Relaxed structures: Fm-3m ZrN(100) on Fm-3m Co(100)

5 cells of ZrN(100) on 8 of Co(100), with [031] along [001]; the film is strained by −3.3% and −3.3% in the plane and +1.2% along its normal. The learned potential PET-MAD placed the film on the substrate, for up to three pairs of terminations. DFT then relaxed up to 6 Å on each side of the interface, with the rest of the substrate held and the rest of the film rigid, and the same atoms of each slab alone.

The interface (56 Co, 30 N and 30 Zr atoms), relaxed in r2SCAN+rVV10:
116
Lattice="4.953 4.953 0 -4.953 4.953 0 0 0 38.4" pbc="T T F"
Co 0 0 6.798
Co -2.477 2.477 6.798
Co 0 2.477 6.798
Co 2.477 2.477 6.798
Co -2.477 4.953 6.798
Co 0 4.953 6.798
Co 2.477 4.953 6.798
Co 0 7.429 6.798
Co -1.238 1.238 8.549
Co 1.238 1.238 8.549
Co -3.715 3.715 8.549
Co -1.238 3.715 8.549
Co 1.238 3.715 8.549
Co 3.715 3.715 8.549
Co -1.238 6.191 8.549
Co 1.238 6.191 8.549
Co 0 0 10.3
Co -2.477 2.477 10.3
Co 0 2.477 10.3
Co 2.477 2.477 10.3
Co -2.477 4.953 10.3
Co 0 4.953 10.3
Co 2.477 4.953 10.3
Co 0 7.429 10.3
Co -1.238 1.238 12.052
Co 1.238 1.238 12.052
Co -3.715 3.715 12.052
Co -1.238 3.715 12.052
Co 1.238 3.715 12.052
Co 3.715 3.715 12.052
Co -1.238 6.191 12.052
Co 1.238 6.191 12.052
Co -0.026 2.505 13.819
Co 2.492 2.497 13.821
Co -2.469 4.933 13.821
Co 4.921 4.94 13.82
Co 0.008 4.965 13.806
Co 2.462 4.97 13.806
Co 0.001 7.419 13.806
Co 2.455 7.426 13.808
Co 1.218 1.248 15.392
Co 1.23 3.858 15.528
Co -1.12 6.192 15.52
Co 3.555 6.202 15.535
Co 1.22 8.533 15.532
Co -1.248 3.721 15.578
Co 3.702 3.727 15.578
Co 1.214 6.197 16.038
Co -0.115 0.249 17.111
Co 0.211 2.587 17.111
Co -2.733 4.874 17.093
Co -2.399 7.213 17.087
Co -2.111 2.371 17.631
Co 2.3 4.562 17.645
Co -0.44 5.101 17.636
Co 0.086 7.847 17.634
Zr 0.201 3.24 19.589
Zr -2.827 4.263 19.571
Zr 4.155 5.266 19.585
Zr 1.171 6.225 19.619
Zr -1.822 7.189 19.572
N -1.814 2.291 19.822
N 2.184 4.252 19.82
N -0.806 5.213 19.82
N 0.152 8.196 19.817
N 1.169 1.275 19.982
N 0.171 3.261 22.043
N -2.801 4.245 22.044
N 4.13 5.239 22.041
N 1.161 6.23 22.015
N -1.807 7.221 22.045
Zr 1.163 1.276 22.112
Zr -1.81 2.272 22.08
Zr 2.157 4.247 22.081
Zr -0.82 5.235 22.08
Zr 0.167 8.21 22.079
N 1.161 1.277 24.42
N -1.811 2.267 24.42
Zr 0.171 3.258 24.42
Zr -2.801 4.248 24.42
N 2.152 4.248 24.42
N -0.82 5.239 24.42
Zr 4.133 5.239 24.42
Zr 1.161 6.23 24.42
Zr -1.811 7.22 24.42
N 0.17 8.211 24.42
Zr 1.161 1.277 26.736
Zr -1.811 2.267 26.736
N 0.171 3.258 26.736
N -2.801 4.248 26.736
Zr 2.152 4.248 26.736
Zr -0.82 5.239 26.736
N 4.133 5.239 26.736
N 1.161 6.23 26.736
N -1.811 7.22 26.736
Zr 0.17 8.211 26.736
Zr 0.169 3.256 29.033
Zr -2.803 4.247 29.033
Zr 4.131 5.237 29.033
Zr 1.159 6.228 29.033
Zr -1.813 7.219 29.033
N 1.161 1.275 29.07
N -1.81 2.265 29.07
N 2.152 4.246 29.07
N -0.82 5.237 29.07
N 0.171 8.209 29.07
Zr 1.161 1.276 31.25
Zr -1.811 2.267 31.25
Zr 2.151 4.248 31.25
Zr -0.821 5.239 31.25
Zr 0.17 8.21 31.25
N 0.172 3.257 31.482
N -2.8 4.248 31.482
N 4.134 5.239 31.482
N 1.162 6.229 31.482
N -1.809 7.22 31.482

The strained slab of Fm-3m ZrN(100) alone (30 N and 30 Zr atoms), relaxed in r2SCAN+rVV10:
60
Lattice="4.953 4.953 0 -4.953 4.953 0 0 0 25.6" pbc="T T F"
N 1.122 1.299 6.936
N -1.85 2.289 6.936
N 2.112 4.271 6.936
N -0.86 5.261 6.936
N 0.131 8.233 6.936
Zr 0.131 3.28 7.094
Zr -2.841 4.271 7.094
Zr 4.093 5.261 7.094
Zr 1.122 6.252 7.094
Zr -1.85 7.242 7.094
Zr 1.122 1.299 9.324
Zr -1.85 2.289 9.324
N 0.131 3.28 9.309
N -2.841 4.271 9.309
Zr 2.112 4.271 9.324
Zr -0.86 5.261 9.325
N 4.093 5.261 9.309
N 1.122 6.252 9.309
N -1.85 7.242 9.309
Zr 0.131 8.233 9.325
N 1.121 1.299 11.642
N -1.85 2.289 11.642
Zr 0.131 3.28 11.642
Zr -2.841 4.27 11.642
N 2.112 4.27 11.642
N -0.86 5.261 11.642
Zr 4.093 5.261 11.642
Zr 1.121 6.252 11.642
Zr -1.85 7.242 11.642
N 0.131 8.233 11.642
Zr 1.121 1.299 13.959
Zr -1.85 2.289 13.959
N 0.131 3.28 13.959
N -2.841 4.27 13.959
Zr 2.112 4.27 13.959
Zr -0.86 5.261 13.959
N 4.093 5.261 13.959
N 1.121 6.252 13.959
N -1.85 7.242 13.959
Zr 0.131 8.233 13.959
N 1.122 1.297 16.292
N -1.85 2.287 16.292
Zr 0.129 3.278 16.255
Zr -2.843 4.269 16.255
N 2.112 4.268 16.292
N -0.86 5.259 16.292
Zr 4.091 5.259 16.255
Zr 1.12 6.25 16.255
Zr -1.852 7.24 16.255
N 0.131 8.231 16.292
Zr 1.121 1.298 18.472
Zr -1.851 2.289 18.472
Zr 2.111 4.27 18.472
Zr -0.86 5.26 18.472
Zr 0.13 8.232 18.472
N 0.132 3.279 18.704
N -2.84 4.27 18.704
N 4.094 5.26 18.704
N 1.123 6.251 18.704
N -1.849 7.242 18.704
